Relaxed structures from a DFT study of an In dangling bond (backed by two P and one O) near the interface of Al2O3 on In-terminated InP(001)

They can include metastable forms and reference structures, such as a clean host or a free molecule. Learned potentials proposed many of the starting structures, and made any amorphous part.

A reaction's end (Al58H3In56O98P48, charge +1), relaxed in r2SCAN:
263
Lattice="11.8136 0 0 0 11.8136 0 0.3338 0.4991 31.6408" pbc="T T T"
In 6.454 5.723 -0.001
In 0.515 0.128 0.077
In 8.985 3.053 0.148
O 7.898 10.845 0.114
In 2.763 3.316 0.226
In 11.496 6.305 0.171
In 6.068 0.038 0.426
In 8.933 9.234 0.928
In 2.943 9.081 1.002
P 4.517 4.768 1.543
P 7.407 1.783 1.698
P 10.283 4.652 1.695
P 1.544 1.724 1.821
P 1.352 7.413 1.845
P 7.31 7.495 1.766
P 10.65 10.793 1.866
P 4.548 10.646 2.037
In 5.893 3.289 3.136
In 8.964 0.322 3.201
In 11.822 3.209 3.183
In 3.061 6.081 3.218
In 8.844 6.101 3.25
In 0.051 9.121 3.316
In 2.975 0.343 3.385
In 5.976 9.002 3.368
P 4.539 1.797 4.741
P 10.364 1.792 4.748
P 1.54 4.635 4.689
P 7.375 4.654 4.738
P 10.357 7.596 4.711
P 7.5 10.588 4.683
P 4.417 7.598 4.782
P 1.551 10.576 4.795
In 6 0.247 6.167
In 11.841 0.27 6.189
In 3.004 3.206 6.215
In 8.88 3.224 6.225
In 0.071 6.145 6.162
In 5.941 6.144 6.225
In 8.926 9.106 6.196
In 3.005 9.119 6.271
P 1.522 1.727 7.683
P 7.432 1.722 7.701
P 4.465 4.679 7.705
P 10.39 4.699 7.674
P 1.508 7.626 7.694
P 7.426 7.649 7.676
P 4.509 10.614 7.688
P 10.385 10.592 7.679
In 11.86 3.214 9.146
In 8.917 6.181 9.142
In 8.918 0.248 9.16
In 3.006 0.261 9.156
In 5.953 3.209 9.162
In 2.995 6.162 9.159
In 5.961 9.122 9.162
In 11.851 9.117 9.154
P 4.469 1.749 10.646
P 10.394 1.734 10.637
P 1.504 4.709 10.638
P 7.433 4.711 10.628
P 4.488 7.623 10.635
P 10.393 7.634 10.649
P 1.502 10.608 10.633
P 7.439 10.59 10.646
In 5.983 0.292 12.093
In 11.857 0.272 12.139
In 2.99 3.248 12.09
In 8.926 3.242 12.077
In 5.968 6.17 12.136
In 11.857 6.164 12.145
In 2.963 9.085 12.05
In 8.908 9.101 12.102
P 4.455 10.573 13.463
P 1.492 1.83 13.591
P 7.449 1.808 13.565
P 4.467 4.691 13.612
P 10.394 4.665 13.633
P 7.486 7.612 13.634
P 1.519 7.656 13.625
P 10.338 10.596 13.596
In 3.041 0.302 14.879
In 5.974 9.191 14.942
In 8.902 0.329 15.042
In 5.936 3.206 15.082
In 2.974 6.142 15.083
In 8.92 6.08 15.14
In 11.79 9.101 15.063
In 11.835 3.23 15.185
P 1.431 10.779 16.346
P 4.616 7.61 16.442
P 7.238 10.821 16.44
P 4.606 1.522 16.46
P 10.406 1.648 16.651
P 7.435 4.596 16.671
P 1.507 4.752 16.673
P 10.43 7.554 16.654
In 3.026 9.205 17.425
In 8.765 9.191 17.516
In 3.002 2.958 17.689
In 6.313 6.461 17.971
In 8.839 2.979 18.149
In 0.302 0.397 18.164
In 0.326 6.418 18.32
O 1.528 8.05 18.329
In 6.031 0.374 18.444
O 7.305 8.126 18.606
O 1.494 1.97 18.818
O 7.773 1.426 19.152
O 4.423 3.299 19.163
H 9.779 4.038 19.219
O 2.69 10.203 19.304
O 8.594 10.272 19.35
H 11.382 4.188 19.641
O 3.28 5.92 19.662
Al 1.333 9.08 19.724
O 4.314 0.683 19.759
O 5.622 10.248 19.818
O 0.491 4.418 19.914
Al 7.125 9.3 19.933
Al 4.552 4.809 19.999
O 6.007 5.836 19.963
O 11.416 9.312 19.968
O 11.52 11.763 20.113
Al 1.106 2.704 20.343
Al 10.072 10.639 20.322
Al 3.984 10.853 20.341
O 11.637 6.849 20.517
Al 4.372 2.218 20.749
Al 7.918 1.399 20.966
O 11.329 2.416 21.031
O 6.216 2.166 21.131
Al 3.013 6.778 21.119
O 2.202 8.305 21.07
O 2.571 2.911 21.242
O 9.479 0.414 21.347
Al 0.357 5.471 21.413
O 7.106 8.219 21.385
Al 6.136 6.707 21.544
Al 10.928 8.295 21.451
O 4.704 3.997 21.591
O 9.53 9.485 21.56
O 8.487 3.04 21.704
Al 11.304 0.751 21.84
O 3.145 10.614 21.984
Al 6.642 3.658 22.141
O 2.015 5.593 22.069
O 4.459 6.872 22.123
O 7.249 11.933 22.14
Al 10.191 3.215 22.191
O 4.228 1.137 22.341
O 10.854 4.852 22.405
O 1.202 0.899 22.526
Al 3.02 4.054 22.603
O 6.852 5.424 22.552
O 9.837 7.34 22.598
Al 2.112 9.22 22.614
Al 8.439 8.53 22.663
O 0.29 9.003 22.654
Al 5.899 1.038 22.83
Al 8.885 11.502 23.027
Al 2.808 12.092 23.001
O 10.795 11.417 23.213
O 10.927 2.25 23.468
O 6.433 2.65 23.583
Al 10.17 6.003 23.671
O 1.558 3.696 23.761
O 2.825 8.066 23.776
O 8.509 9.947 23.838
O 4.094 4.725 23.878
Al 0.995 2.002 23.98
Al 3.774 6.543 24.001
O 7.586 7.672 24.007
Al 11.712 10.162 23.971
O 8.757 1.098 24.162
O 1.729 10.3 24.21
Al 7.138 6.001 24.258
O 8.855 5.151 24.437
O 2.73 1.19 24.544
O 6.087 0.402 24.587
O 11.664 6.323 24.59
Al 7.251 1.716 24.821
O 5.288 6.847 24.837
Al 1.124 5.071 24.885
Al 10.224 1.611 25.131
Al 2.352 8.948 25.246
Al 8.136 8.926 25.281
O 12.015 1.39 25.427
Al 4.979 4.477 25.39
O 6.71 4.731 25.419
O 2.557 5.934 25.383
O 10.945 9.526 25.411
O 6.329 9.543 25.564
O 9.407 7.545 25.743
Al 8.448 4.109 25.907
Al 11.321 7.732 25.883
O 10.153 3.3 25.983
Al 3.64 1.342 26.073
O 4.565 2.903 26.128
Al 5.373 8.153 26.054
Al 6.038 11.209 26.061
O 7.762 2.479 26.26
O 3.688 8.724 26.349
O 1.2 8.289 26.377
O 9.678 0.439 26.495
O 1.002 4.241 26.457
O 4.517 11.76 26.739
O 8.551 9.693 26.885
Al 10.226 10.493 26.893
Al 0.71 0.941 27.015
O 4.46 5.279 26.992
Al 2.583 5.052 27.156
O 11.061 6.502 27.202
Al 9.294 6.62 27.243
O 6.535 7.426 27.23
O 12.027 11.136 27.238
O 2.351 1.405 27.317
Al 11.367 3.565 27.255
O 8.604 5.027 27.442
O 6.894 12.062 27.401
Al 8.378 1.266 27.609
Al 2.561 8.056 27.747
Al 4.783 3.603 27.9
O 11.496 1.966 28.05
O 1.89 6.396 28.109
Al 7.622 8.841 28.249
Al 5.528 6.297 28.254
O 3.045 3.759 28.375
O 10.772 9.405 28.42
O 4.127 7.511 28.521
Al 5.354 12.114 28.539
O 4.859 2.028 28.619
O 6.124 4.598 28.639
Al 12.052 6.11 28.573
O 6.038 9.665 28.586
O 8.811 7.459 28.657
O 8.53 2.659 28.77
O 11.644 4.405 28.829
Al 0.378 10.336 28.779
Al 7.854 4.239 28.918
O 1.97 9.49 28.852
Al 3.041 1.885 28.95
O 9.192 12.105 29.039
O 3.656 11.911 29.338
Al 10.64 1.201 29.435
Al 5.141 8.532 29.554
Al 9.975 8.386 29.683
O 11.437 7.097 29.811
O 8.431 9.525 29.758
O 6.103 7.079 29.909
O 11.777 11.688 29.901
Al 2.991 10.47 29.973
Al 8.03 11.194 30.007
O 6.424 11.992 30.018
O 1.717 2.131 30.149
Al 0.553 3.478 30.189
O 8.108 4.834 30.612
O 10.896 2.468 30.735
O 4.147 9.342 30.707
H 4.274 2.995 30.865
O 1.273 4.735 31.191
O 10.359 8.453 31.43
O 2.093 10.813 31.435

A reaction's end (Al58H3In56O98P48, charge +1), relaxed in r2SCAN:
263
Lattice="11.8136 0 0 0 11.8136 0 0.3338 0.4991 31.6408" pbc="T T T"
In 6.442 5.725 -0.001
In 0.493 0.143 0.072
O 7.894 10.872 0.109
In 8.974 3.068 0.153
In 2.747 3.322 0.221
In 11.499 6.304 0.165
In 6.06 0.05 0.428
In 8.916 9.241 0.907
In 2.92 9.093 0.996
P 4.511 4.762 1.538
P 7.403 1.789 1.7
P 10.281 4.656 1.694
P 1.537 1.723 1.815
P 1.349 7.411 1.841
P 7.304 7.496 1.755
P 10.64 10.79 1.856
P 4.541 10.642 2.029
In 5.886 3.286 3.136
In 8.959 0.316 3.194
In 11.813 3.201 3.181
In 3.06 6.076 3.21
In 8.837 6.101 3.243
In 0.039 9.115 3.305
In 2.967 0.335 3.378
In 5.965 8.993 3.36
P 4.538 1.782 4.732
P 10.364 1.776 4.745
P 1.545 4.62 4.676
P 7.376 4.645 4.731
P 10.356 7.584 4.703
P 7.5 10.572 4.67
P 4.417 7.582 4.778
P 1.547 10.56 4.784
In 0.073 6.124 6.143
In 5.999 0.226 6.152
In 11.838 0.247 6.184
In 3.001 3.185 6.205
In 8.877 3.206 6.219
In 5.942 6.125 6.223
In 8.922 9.09 6.187
In 2.996 9.096 6.263
P 1.528 1.698 7.673
P 7.435 1.692 7.689
P 4.47 4.647 7.696
P 10.405 4.673 7.656
P 1.506 7.593 7.686
P 7.434 7.624 7.669
P 4.513 10.585 7.668
P 10.386 10.563 7.675
In 3.011 0.224 9.14
In 11.861 3.178 9.134
In 2.994 6.121 9.146
In 8.941 6.157 9.123
In 5.959 9.093 9.146
In 8.918 0.22 9.155
In 5.954 3.17 9.152
In 11.841 9.073 9.15
P 4.477 1.699 10.638
P 10.406 1.695 10.63
P 1.512 4.66 10.632
P 7.472 4.662 10.587
P 4.492 7.58 10.611
P 1.517 10.554 10.607
P 7.438 10.554 10.633
P 10.393 7.596 10.666
In 2.963 9.027 12.037
In 5.984 0.241 12.095
In 11.869 0.204 12.109
In 2.981 3.176 12.082
In 8.942 3.207 12.073
In 6.021 6.136 12.067
In 11.873 6.11 12.145
In 8.888 9.069 12.113
P 4.547 4.627 13.517
P 4.462 10.501 13.456
P 1.496 1.735 13.587
P 7.485 1.741 13.554
P 10.394 4.632 13.642
P 1.516 7.622 13.628
P 7.452 7.573 13.634
P 10.354 10.55 13.581
In 3.103 6.122 14.942
In 3.008 11.978 14.888
In 5.955 3.143 15.033
In 5.971 9.159 14.986
In 8.953 0.283 15.058
In 9.003 6.159 15.145
In 11.676 8.971 15.096
In 11.725 3.055 15.153
P 4.733 1.322 16.383
P 1.805 4.418 16.356
P 1.366 10.671 16.354
P 4.563 7.584 16.504
P 7.321 10.725 16.468
P 7.448 4.594 16.63
P 10.553 1.441 16.754
P 10.521 7.424 16.753
In 2.88 9.096 17.547
In 3.137 2.664 17.643
In 8.876 9.103 17.564
In 8.645 2.642 17.755
In 6.339 6.455 17.954
In 1.523 5.724 18.379
O 1.433 7.774 18.39
In 6.033 12.035 18.433
O 7.314 8.108 18.62
In 0.992 11.734 18.649
O 1.556 1.929 18.852
O 7.717 1.378 19.125
O 4.395 3.333 19.151
O 2.646 10.374 19.223
O 8.556 10.271 19.388
H 9.437 5.742 19.451
O 3.274 5.971 19.681
O 4.326 0.71 19.753
O 5.576 10.224 19.799
O 0.693 4.594 19.939
Al 0.824 8.361 19.895
Al 7.104 9.302 19.918
Al 4.568 4.816 20.003
H 9.028 5.376 19.956
O 5.984 5.874 19.957
O 11.142 9.251 19.957
Al 1.097 2.877 20.265
Al 3.949 10.88 20.328
O 11.59 11.676 20.302
Al 10.014 10.71 20.358
Al 4.364 2.241 20.758
Al 7.918 1.442 20.944
O 11.791 7.084 20.855
O 11.357 2.481 20.984
O 2.243 8.371 21.006
O 6.221 2.212 21.117
O 2.57 2.936 21.247
Al 3.047 6.846 21.199
O 9.489 0.505 21.321
Al 0.4 5.512 21.423
O 7.096 8.267 21.401
Al 6.16 6.737 21.541
O 8.498 3.112 21.631
O 4.709 4.04 21.588
Al 10.788 8.434 21.637
O 9.451 9.691 21.73
Al 11.324 0.829 21.875
O 3.151 10.668 21.976
Al 10.213 3.275 22.125
Al 6.66 3.694 22.129
O 2.077 5.655 22.129
O 4.503 6.923 22.128
O 7.251 11.96 22.11
O 4.24 1.175 22.345
O 10.835 4.929 22.369
O 6.871 5.461 22.549
O 1.208 0.93 22.571
Al 3.016 4.077 22.611
Al 2.096 9.297 22.565
O 9.722 7.434 22.661
Al 8.327 8.635 22.745
O 0.273 9.159 22.652
Al 5.913 1.069 22.821
Al 8.889 11.508 23.011
Al 2.817 12.139 23.02
O 10.772 11.518 23.28
O 10.93 2.306 23.422
O 6.451 2.687 23.566
Al 10.15 6.049 23.653
O 2.793 8.105 23.727
O 1.539 3.753 23.758
O 4.089 4.751 23.885
O 8.423 10.025 23.932
Al 1.006 2.056 23.984
Al 3.732 6.565 24.019
Al 11.736 10.287 24.015
O 8.744 1.149 24.124
O 7.508 7.73 24.06
O 1.758 10.369 24.216
Al 7.128 6.038 24.268
O 8.845 5.208 24.44
O 6.083 0.44 24.579
O 2.744 1.26 24.551
O 11.64 6.381 24.57
Al 7.253 1.751 24.812
Al 1.097 5.122 24.881
O 5.243 6.86 24.863
Al 10.218 1.634 25.083
Al 2.342 8.98 25.217
Al 8.091 8.97 25.344
O 12.007 1.431 25.412
Al 4.974 4.527 25.397
O 6.706 4.765 25.422
O 2.534 5.979 25.379
O 10.935 9.581 25.407
O 6.292 9.579 25.611
O 9.381 7.604 25.76
Al 8.446 4.14 25.899
Al 11.298 7.788 25.878
O 10.146 3.33 25.953
Al 3.636 1.392 26.084
O 4.565 2.947 26.135
Al 5.35 8.174 26.073
Al 6.021 11.255 26.058
O 7.752 2.514 26.255
O 3.667 8.755 26.329
O 0.984 4.285 26.45
O 1.186 8.329 26.352
O 9.662 0.473 26.466
O 4.505 11.804 26.743
O 8.536 9.736 26.929
Al 10.207 10.536 26.897
Al 0.696 0.983 27.006
O 4.444 5.316 26.999
Al 11.345 3.598 27.24
Al 2.568 5.085 27.157
O 11.05 6.541 27.188
Al 9.282 6.654 27.246
O 6.536 7.45 27.233
O 12.008 11.18 27.233
O 2.336 1.442 27.319
O 8.609 5.052 27.438
O 6.88 12.1 27.399
Al 8.373 1.293 27.591
Al 2.548 8.097 27.728
Al 4.771 3.637 27.901
O 11.477 2.002 28.038
O 1.88 6.437 28.098
Al 5.523 6.323 28.254
Al 7.624 8.863 28.283
O 3.03 3.794 28.373
O 10.773 9.428 28.416
O 4.124 7.554 28.495
Al 5.346 12.156 28.543
O 4.844 2.064 28.622
O 6.126 4.622 28.626
Al 12.042 6.141 28.557
O 6.051 9.685 28.627
O 8.808 7.478 28.673
O 8.545 2.68 28.759
O 11.631 4.437 28.816
O 1.962 9.529 28.834
Al 0.368 10.374 28.771
Al 7.855 4.256 28.91
Al 3.027 1.917 28.954
O 9.184 12.118 29.015
O 3.65 11.942 29.342
Al 10.618 1.237 29.422
Al 5.128 8.55 29.561
Al 9.987 8.405 29.688
O 11.439 7.119 29.806
O 8.445 9.547 29.785
O 6.076 7.087 29.915
O 11.76 11.723 29.89
Al 2.981 10.497 29.967
Al 8.024 11.219 30.001
O 6.423 12.03 30.015
O 1.699 2.159 30.144
Al 0.536 3.506 30.178
O 8.098 4.843 30.608
O 10.88 2.496 30.726
O 4.123 9.358 30.703
H 4.253 3.008 30.85
O 1.26 4.757 31.186
O 10.368 8.458 31.436
O 2.074 10.829 31.425

A reaction's end (Al58H3In56O98P48, charge +1), relaxed in HSE06:
263
Lattice="11.8136 0 0 0 11.8136 0 0.3338 0.4991 31.6408" pbc="T T T"
In 6.436 5.73 0.018
In 0.513 0.128 0.093
O 7.887 10.824 0.112
In 8.977 3.075 0.168
In 11.481 6.327 0.183
In 2.751 3.331 0.25
In 6.081 0.025 0.445
In 8.928 9.231 0.933
In 2.936 9.094 0.992
P 4.521 4.756 1.564
P 7.417 1.775 1.708
P 10.29 4.66 1.705
P 1.542 1.719 1.828
P 1.357 7.424 1.848
P 7.317 7.488 1.782
P 10.644 10.781 1.879
P 4.548 10.637 2.044
In 5.9 3.272 3.148
In 8.967 0.314 3.216
In 11.821 3.204 3.19
In 3.058 6.08 3.22
In 8.847 6.095 3.265
In 0.05 9.114 3.329
In 2.976 0.335 3.388
In 5.973 8.993 3.373
P 4.537 1.785 4.744
P 1.541 4.63 4.687
P 7.379 4.643 4.741
P 10.36 7.588 4.719
P 7.498 10.577 4.686
P 10.368 1.784 4.752
P 4.418 7.587 4.782
P 1.553 10.569 4.795
In 5.997 0.233 6.168
In 11.842 0.259 6.191
In 3.001 3.197 6.211
In 8.88 3.21 6.226
In 0.071 6.131 6.164
In 5.941 6.13 6.224
In 8.924 9.095 6.197
In 3.003 9.104 6.267
P 1.524 1.715 7.676
P 7.432 1.705 7.694
P 4.465 4.664 7.698
P 10.391 4.682 7.669
P 1.51 7.61 7.69
P 7.427 7.631 7.67
P 4.508 10.595 7.68
P 10.385 10.578 7.673
In 3.003 0.242 9.143
In 11.855 3.192 9.139
In 8.92 6.164 9.134
In 11.847 9.099 9.145
In 8.916 0.231 9.154
In 5.95 3.189 9.152
In 2.995 6.142 9.153
In 5.959 9.102 9.152
P 4.467 1.725 10.629
P 10.397 1.706 10.63
P 1.498 4.688 10.622
P 7.442 4.684 10.608
P 4.49 7.602 10.624
P 10.389 7.621 10.639
P 1.504 10.585 10.616
P 7.438 10.569 10.631
In 2.963 9.064 12.035
In 11.854 0.23 12.128
In 5.976 0.263 12.074
In 2.972 3.211 12.065
In 8.927 3.215 12.063
In 5.984 6.146 12.109
In 11.857 6.148 12.126
In 8.902 9.085 12.097
P 4.456 10.546 13.45
P 7.456 1.764 13.541
P 4.47 4.659 13.549
P 1.489 1.782 13.575
P 10.387 4.652 13.604
P 1.513 7.644 13.603
P 7.485 7.589 13.619
P 10.347 10.557 13.599
In 3.02 0.242 14.874
In 5.973 9.165 14.928
In 8.904 0.292 15.03
In 5.921 3.169 15.014
In 3.002 6.126 15.009
In 11.825 3.208 15.136
In 8.958 6.093 15.132
In 11.76 9.031 15.089
P 1.399 10.746 16.349
P 4.637 1.456 16.416
P 4.592 7.596 16.418
P 7.286 10.74 16.436
P 10.381 1.664 16.635
P 7.393 4.59 16.575
P 1.571 4.694 16.558
P 10.504 7.44 16.711
In 2.953 9.13 17.427
In 8.818 9.09 17.509
In 3.028 2.905 17.592
In 6.304 6.436 17.924
In 0.299 0.434 18.137
In 8.719 2.943 18.058
O 1.477 7.97 18.346
In 0.539 6.153 18.436
In 6.024 12.09 18.392
O 7.308 8.075 18.581
O 1.495 2.016 18.741
O 7.678 1.395 19.145
O 4.358 3.305 19.145
H 9.296 4.02 19.322
O 2.68 10.14 19.3
O 8.605 10.213 19.324
O 3.237 5.986 19.655
Al 1.301 9.006 19.738
O 4.353 0.651 19.766
O 5.625 10.211 19.782
O 0.626 4.565 19.899
Al 4.479 4.839 19.928
O 5.953 5.838 19.931
Al 7.131 9.262 19.889
O 11.414 9.342 20.003
O 11.488 11.775 20.054
Al 1.111 2.897 20.2
Al 10.063 10.627 20.304
Al 3.98 10.813 20.318
O 11.701 6.938 20.604
Al 4.321 2.207 20.706
H 8.733 3.615 20.761
Al 7.883 1.389 20.935
O 11.46 2.407 21.037
Al 3.005 6.793 21.149
O 2.229 8.329 21.097
O 6.237 2.34 21.178
O 2.536 2.868 21.231
O 9.471 0.416 21.319
Al 0.392 5.495 21.372
O 7.114 8.206 21.362
O 8.756 3.027 21.542
O 4.551 4.067 21.546
Al 6.121 6.718 21.505
Al 10.941 8.324 21.491
O 9.523 9.503 21.573
Al 11.375 0.716 21.76
O 3.186 10.629 21.991
O 2.038 5.62 22.136
O 4.468 6.886 22.123
O 7.236 11.987 22.124
Al 10.432 3.222 22.204
O 4.254 1.182 22.338
Al 6.145 3.776 22.315
O 10.911 4.888 22.421
O 1.214 0.838 22.575
Al 2.941 4.045 22.597
O 6.785 5.427 22.556
O 9.829 7.364 22.624
Al 2.13 9.243 22.629
Al 8.433 8.547 22.66
O 0.308 9.038 22.679
Al 5.906 1.051 22.862
Al 8.921 11.518 23
Al 2.841 12.109 22.997
O 10.809 11.431 23.176
O 10.982 2.274 23.522
O 6.423 2.66 23.623
Al 10.19 6.027 23.679
O 1.56 3.679 23.781
O 4.159 4.683 23.833
O 2.846 8.069 23.778
O 8.491 9.975 23.827
Al 1.017 1.969 23.998
Al 3.778 6.528 23.957
O 7.564 7.695 24.005
Al 11.738 10.203 23.977
O 8.786 1.138 24.127
O 1.759 10.302 24.228
Al 7.154 6.016 24.26
O 8.858 5.179 24.431
O 2.764 1.203 24.548
O 6.127 0.403 24.594
O 11.672 6.335 24.615
Al 7.286 1.716 24.827
Al 1.127 5.072 24.883
O 5.269 6.812 24.857
Al 10.239 1.637 25.147
Al 2.365 8.94 25.245
O 2.601 5.883 25.348
Al 8.135 8.953 25.274
O 12.027 1.382 25.449
Al 4.962 4.573 25.427
O 6.712 4.749 25.416
O 10.958 9.559 25.414
O 6.32 9.551 25.577
O 9.408 7.572 25.738
Al 8.454 4.133 25.911
Al 11.325 7.757 25.886
O 10.163 3.326 25.994
Al 3.649 1.392 26.09
O 4.545 2.973 26.148
Al 5.371 8.148 26.057
Al 6.046 11.222 26.082
O 7.785 2.497 26.251
O 1.21 8.293 26.373
O 3.693 8.724 26.355
O 9.671 0.461 26.492
O 0.999 4.27 26.466
O 4.535 11.812 26.743
O 8.554 9.717 26.875
Al 10.232 10.514 26.895
Al 0.715 0.962 27.041
O 4.45 5.329 27.036
Al 2.578 5.063 27.168
O 11.055 6.54 27.214
Al 9.291 6.648 27.24
O 6.524 7.442 27.243
O 2.354 1.43 27.327
Al 11.372 3.588 27.267
O 12.016 11.165 27.264
O 8.602 5.056 27.442
O 6.902 12.088 27.413
Al 8.385 1.295 27.618
Al 2.565 8.08 27.756
Al 4.775 3.64 27.918
O 11.493 1.99 28.06
O 1.89 6.419 28.1
Al 7.628 8.866 28.244
Al 5.521 6.331 28.286
O 3.038 3.783 28.387
O 10.776 9.423 28.423
O 4.121 7.546 28.547
O 4.856 2.065 28.631
Al 12.053 6.135 28.576
O 6.053 9.684 28.597
Al 5.36 12.161 28.551
O 6.121 4.631 28.652
O 8.807 7.482 28.655
O 8.517 2.691 28.761
O 11.654 4.43 28.834
Al 0.372 10.359 28.797
Al 7.849 4.267 28.925
O 1.969 9.522 28.853
Al 3.038 1.915 28.963
O 9.191 12.143 29.052
O 3.665 11.94 29.339
Al 10.644 1.225 29.449
Al 5.148 8.562 29.564
Al 9.974 8.405 29.68
O 8.443 9.553 29.739
O 11.449 7.116 29.823
O 6.09 7.101 29.937
O 11.767 11.706 29.921
Al 2.998 10.499 29.968
Al 8.027 11.214 30.001
O 6.427 12.024 30.032
O 1.699 2.136 30.146
Al 0.55 3.492 30.199
O 8.092 4.842 30.631
O 10.879 2.501 30.737
O 4.15 9.376 30.709
H 4.233 3.031 30.85
O 1.273 4.734 31.21
O 10.342 8.456 31.427
O 2.098 10.833 31.429
